Relaxed structures: LaAuBi

One point defect at a time was put into LaAuBi: Au vacancy; Bi vacancy. The perfect cell has 36 atoms. Its lattice was held, and the atoms relaxed.

LaAuBi (P63/mmc), relaxed in r2SCAN:
{"group": "P6_3/mmc", "cell": {"a": 4.785, "c": 17.339}, "sites": [["Au", "4f", "1/3", "2/3", 0.1672], ["Bi", "4f", "1/3", "2/3", 0.6092], ["La", "2a", 0, 0, 0], ["La", "2b", 0, 0, 0.25]]}

LaAuBi (P63/mmc), relaxed in PBEsol:
{"group": "P6_3/mmc", "cell": {"a": 4.747, "c": 16.838}, "sites": [["Au", "4f", "1/3", "2/3", 0.1646], ["Bi", "4f", "1/3", "2/3", 0.6096], ["La", "2a", 0, 0, 0], ["La", "2b", 0, 0, 0.25]]}

LaAuBi (P63/mmc), relaxed in HSE06:
{"group": "P6_3/mmc", "cell": {"a": 4.785, "c": 17.139}, "sites": [["Au", "4f", "1/3", "2/3", 0.1658], ["Bi", "4f", "1/3", "2/3", 0.6095], ["La", "2a", 0, 0, 0], ["La", "2b", 0, 0, 0.25]]}

LaAuBi (P63/mmc), relaxed in HSEsol:
{"group": "P6_3/mmc", "cell": {"a": 4.738, "c": 16.889}, "sites": [["Au", "4f", "1/3", "2/3", 0.1649], ["Bi", "4f", "1/3", "2/3", 0.6097], ["La", "2a", 0, 0, 0], ["La", "2b", 0, 0, 0.25]]}

A neutral Au vacancy in LaAuBi (P63/mmc), 36-atom cell, spin-polarized, relaxed in r2SCAN:
{"group": "P31m", "cell": {"a": 8.288, "c": 17.339}, "sites": [["Au", "1a", 0, 0, 0.3305], ["Au", "2b", "1/3", "2/3", 0.1631], ["Au", "2b", "1/3", "2/3", 0.3274], ["Au", "3c", 0, 0.3317, 0.8343], ["Au", "3c", 0, 0.3337, 0.6681], ["Bi", "1a", 0, 0, 0.6096], ["Bi", "1a", 0, 0, 0.8946], ["Bi", "2b", "1/3", "2/3", 0.609], ["Bi", "2b", "1/3", "2/3", 0.8911], ["Bi", "3c", 0, 0.3213, 0.113], ["Bi", "3c", 0, 0.3367, 0.3905], ["La", "3c", 0, 0.6588, 0.0026], ["La", "3c", 0, 0.6668, 0.7509], ["La", "3c", 0, 0.6678, 0.4994], ["La", "3c", 0, 0.6783, 0.2476]]}

A neutral Au vacancy in LaAuBi (P63/mmc), 36-atom cell, spin-polarized, relaxed in PBEsol:
{"group": "P31m", "cell": {"a": 8.221, "c": 16.838}, "sites": [["Au", "1a", 0, 0, 0.3394], ["Au", "2b", "1/3", "2/3", 0.1596], ["Au", "2b", "1/3", "2/3", 0.329], ["Au", "3c", 0, 0.3322, 0.8361], ["Au", "3c", 0, 0.3345, 0.665], ["Bi", "1a", 0, 0, 0.6101], ["Bi", "1a", 0, 0, 0.895], ["Bi", "2b", "1/3", "2/3", 0.6084], ["Bi", "2b", "1/3", "2/3", 0.8905], ["Bi", "3c", 0, 0.3171, 0.1142], ["Bi", "3c", 0, 0.337, 0.3892], ["La", "3c", 0, 0.6568, 0.0021], ["La", "3c", 0, 0.6674, 0.7508], ["La", "3c", 0, 0.6685, 0.4998], ["La", "3c", 0, 0.6767, 0.2478]]}

A neutral Bi vacancy in LaAuBi (P63/mmc), 36-atom cell, relaxed in r2SCAN:
{"group": "P31m", "cell": {"a": 8.288, "c": 17.339}, "sites": [["Au", "1a", 0, 0, 0.1755], ["Au", "1a", 0, 0, 0.3453], ["Au", "2b", "1/3", "2/3", 0.1685], ["Au", "2b", "1/3", "2/3", 0.3352], ["Au", "3c", 0, 0.285, 0.6482], ["Au", "3c", 0, 0.3244, 0.8232], ["Bi", "1a", 0, 0, 0.891], ["Bi", "2b", "1/3", "2/3", 0.6151], ["Bi", "2b", "1/3", "2/3", 0.8883], ["Bi", "3c", 0, 0.3319, 0.111], ["Bi", "3c", 0, 0.3392, 0.3973], ["La", "3c", 0, 0.6548, 0.7462], ["La", "3c", 0, 0.6664, 0.9997], ["La", "3c", 0, 0.6674, 0.2535], ["La", "3c", 0, 0.6758, 0.5091]]}

A neutral Bi vacancy in LaAuBi (P63/mmc), 36-atom cell, relaxed in PBEsol:
{"group": "P31m", "cell": {"a": 8.221, "c": 16.838}, "sites": [["Au", "1a", 0, 0, 0.1718], ["Au", "1a", 0, 0, 0.3463], ["Au", "2b", "1/3", "2/3", 0.1648], ["Au", "2b", "1/3", "2/3", 0.3359], ["Au", "3c", 0, 0.2963, 0.6524], ["Au", "3c", 0, 0.3269, 0.8284], ["Bi", "1a", 0, 0, 0.8899], ["Bi", "2b", "1/3", "2/3", 0.6128], ["Bi", "2b", "1/3", "2/3", 0.8876], ["Bi", "3c", 0, 0.3321, 0.1105], ["Bi", "3c", 0, 0.34, 0.3962], ["La", "3c", 0, 0.6561, 0.7457], ["La", "3c", 0, 0.6668, 0.9997], ["La", "3c", 0, 0.6677, 0.2528], ["La", "3c", 0, 0.6762, 0.5077]]}
